Relaxed structures: Fm-3m NbN(100) on P4/mmm FePt(001)

4 cells of NbN(100) on 5 of FePt(001), with [01-1] along [120]; the film is strained by −2.1% and −2.1% in the plane and +1.0% along its normal. The learned potential PET-MAD placed the film on the substrate, for up to three pairs of terminations. DFT then relaxed up to 6 Å on each side of the interface, with the rest of the substrate held and the rest of the film rigid, and the same atoms of each slab alone.

The interface (20 Fe, 24 N, 24 Nb and 20 Pt atoms), relaxed in r2SCAN+rVV10:
88
Lattice="2.7272 5.4544 0 -5.4544 2.7272 0 0 0 40.32" pbc="T T F"
Pt -1.364 1.364 6.86
Pt -4.091 4.091 6.86
Pt -1.364 4.091 6.86
Pt 1.364 4.091 6.86
Pt -1.364 6.818 6.86
Fe 0 0 8.715
Fe -2.727 2.727 8.715
Fe 0 2.727 8.715
Fe -2.727 5.454 8.715
Fe 0 5.454 8.715
Pt -1.364 1.364 10.569
Pt -4.091 4.091 10.569
Pt -1.364 4.091 10.569
Pt 1.364 4.091 10.569
Pt -1.364 6.818 10.569
Fe 0 0 12.424
Fe -2.727 2.727 12.424
Fe 0 2.727 12.424
Fe -2.727 5.454 12.424
Fe 0 5.454 12.424
Pt -1.364 1.364 14.279
Pt -4.091 4.091 14.279
Pt -1.364 4.091 14.279
Pt 1.364 4.091 14.279
Pt -1.364 6.818 14.279
Fe -2.734 2.74 16.137
Fe 0.001 2.727 16.115
Fe -2.723 5.441 16.137
Fe 2.721 5.443 16.139
Fe 0.008 5.466 16.138
Pt -1.349 1.386 17.995
Pt -4.119 4.097 18.006
Pt -1.334 4.084 17.998
Pt 1.351 4.067 17.996
Pt -1.364 6.817 18.005
Fe -2.783 2.777 19.742
Fe -2.666 5.391 19.75
Fe 2.661 5.372 19.784
Fe 0.071 5.536 19.787
Fe -0.005 2.742 20.009
N 1.374 5.47 21.478
Nb -2.047 1.93 22.025
Nb -4.718 3.418 22.007
Nb -0.718 4.802 22.03
Nb -3.41 6.275 22.011
N 0.003 2.739 22.11
N -2.723 4.109 22.24
N -1.361 6.83 22.41
Nb 1.346 5.475 24.045
N -2.03 2.09 24.319
N -4.809 3.389 24.262
N -0.686 4.77 24.336
N -3.393 6.191 24.28
Nb -2.792 4.133 24.405
Nb 0.039 2.725 24.458
Nb -1.316 6.817 24.529
N 1.438 5.442 26.343
Nb -4.757 3.593 26.511
Nb -3.533 6.062 26.542
Nb -2.152 1.935 26.597
N -0.195 2.847 26.603
N -2.624 4.068 26.603
Nb -0.638 4.967 26.598
N -1.558 6.941 26.681
N -2.079 2.083 28.756
Nb -0.033 2.766 28.755
N -4.806 3.447 28.756
Nb -2.76 4.13 28.755
N -0.716 4.81 28.756
Nb 1.33 5.494 28.755
N -3.443 6.174 28.756
Nb -1.397 6.857 28.755
N -0.028 2.769 30.93
N -2.755 4.133 30.93
N 1.336 5.496 30.93
N -1.391 6.86 30.93
Nb -2.074 2.089 31.142
Nb -4.801 3.452 31.142
Nb -0.71 4.816 31.142
Nb -3.437 6.18 31.142
Nb -0.029 2.766 33.073
Nb -2.756 4.129 33.073
Nb 1.335 5.493 33.073
Nb -1.392 6.856 33.073
N -2.074 2.084 33.371
N -4.801 3.448 33.371
N -0.71 4.811 33.371
N -3.437 6.175 33.371

The strained slab of Fm-3m NbN(100) alone (24 N and 24 Nb atoms), relaxed in r2SCAN+rVV10:
48
Lattice="2.7272 5.4544 0 -5.4544 2.7272 0 0 0 25.6" pbc="T T F"
N -0.034 2.689 6.993
N -2.757 4.054 6.995
N 1.333 5.418 6.995
N -1.398 6.78 6.996
Nb -2.074 2.008 7.352
Nb -4.807 3.37 7.352
Nb -0.716 4.732 7.352
Nb -3.438 6.099 7.353
Nb -0.061 2.682 9.31
Nb -2.731 4.064 9.31
Nb 1.36 5.427 9.311
Nb -1.425 6.773 9.311
N -2.1 2.002 9.499
N -4.783 3.382 9.499
N -0.692 4.745 9.499
N -3.464 6.092 9.499
N -0.119 2.664 11.585
N -2.672 4.087 11.585
N 1.419 5.451 11.585
N -1.483 6.755 11.586
Nb -2.176 1.981 11.792
Nb -4.706 3.409 11.793
Nb -0.615 4.772 11.793
Nb -3.54 6.072 11.792
N -2.084 2.021 13.913
Nb -0.038 2.705 13.912
N -4.811 3.385 13.913
Nb -2.765 4.068 13.912
N -0.721 4.749 13.913
Nb 1.325 5.432 13.912
N -3.448 6.112 13.913
Nb -1.402 6.795 13.912
N -0.033 2.708 16.086
N -2.76 4.071 16.086
N 1.331 5.435 16.086
N -1.396 6.798 16.086
Nb -2.079 2.027 16.298
Nb -4.806 3.391 16.298
Nb -0.715 4.754 16.298
Nb -3.443 6.118 16.298
Nb -0.034 2.704 18.23
Nb -2.761 4.067 18.23
Nb 1.33 5.431 18.23
Nb -1.397 6.795 18.23
N -2.079 2.022 18.527
N -4.806 3.386 18.527
N -0.715 4.749 18.527
N -3.442 6.113 18.527

The interface (20 Fe, 24 N, 24 Nb and 20 Pt atoms), relaxed in r2SCAN+rVV10:
88
Lattice="2.7272 5.4544 0 -5.4544 2.7272 0 0 0 40.32" pbc="T T F"
Fe 0 0 6.69
Fe -2.727 2.727 6.69
Fe 0 2.727 6.69
Fe -2.727 5.454 6.69
Fe 0 5.454 6.69
Pt -1.364 1.364 8.544
Pt -4.091 4.091 8.544
Pt -1.364 4.091 8.544
Pt 1.364 4.091 8.544
Pt -1.364 6.818 8.544
Fe 0 0 10.399
Fe -2.727 2.727 10.399
Fe 0 2.727 10.399
Fe -2.727 5.454 10.399
Fe 0 5.454 10.399
Pt -1.364 1.364 12.253
Pt -4.091 4.091 12.253
Pt -1.364 4.091 12.253
Pt 1.364 4.091 12.253
Pt -1.364 6.818 12.253
Fe 0 0 14.108
Fe -2.727 2.727 14.108
Fe 0 2.727 14.108
Fe -2.727 5.454 14.108
Fe 0 5.454 14.108
Pt -1.362 1.363 15.965
Pt -4.091 4.091 15.982
Pt -1.366 4.091 15.961
Pt 1.363 4.089 15.964
Pt -1.363 6.82 15.962
Fe -2.72 2.714 17.811
Fe -0.012 2.746 17.809
Fe 2.715 5.442 17.81
Fe -2.708 5.463 17.81
Fe -0.003 5.452 17.778
Pt -4.093 4.096 19.608
Pt -1.404 1.383 19.652
Pt -1.323 4.065 19.66
Pt 1.388 4.13 19.655
Pt -1.384 6.777 19.661
Nb 0.022 5.429 21.792
Nb -1.331 2.698 21.958
Nb -2.712 6.785 21.965
Nb -4.062 4.051 22.082
N -0.688 0.594 22.448
N -3.331 1.994 22.45
N 0.651 3.421 22.457
N -1.983 4.781 22.452
N -4.078 4.093 24.316
N -1.33 2.676 24.408
N -2.694 6.765 24.373
Nb -0.633 0.621 24.61
Nb -3.389 2.05 24.61
Nb 0.695 3.403 24.621
Nb -2.031 4.724 24.612
N 0.018 5.443 24.58
Nb -4.038 3.982 26.526
Nb -2.742 6.859 26.634
Nb -1.354 2.782 26.676
Nb 0.061 5.312 26.85
N -0.657 0.738 26.87
N -3.367 1.945 26.872
N 0.756 3.242 26.881
N -2.074 4.82 26.872
Nb -0.661 0.661 29.02
Nb -3.388 2.024 29.02
N -1.343 2.705 29.021
Nb 0.703 3.388 29.02
N -4.071 4.068 29.021
Nb -2.024 4.751 29.02
N 0.02 5.432 29.021
N -2.707 6.795 29.021
N -0.655 0.663 31.195
N -3.382 2.027 31.195
N 0.708 3.391 31.195
N -2.019 4.754 31.195
Nb -1.338 2.71 31.407
Nb -4.065 4.074 31.407
Nb 0.026 5.438 31.407
Nb -2.702 6.801 31.407
Nb -0.656 0.66 33.339
Nb -3.383 2.024 33.339
Nb 0.707 3.387 33.339
Nb -2.02 4.751 33.339
N -1.338 2.705 33.636
N -4.065 4.069 33.636
N 0.026 5.433 33.636
N -2.701 6.796 33.636
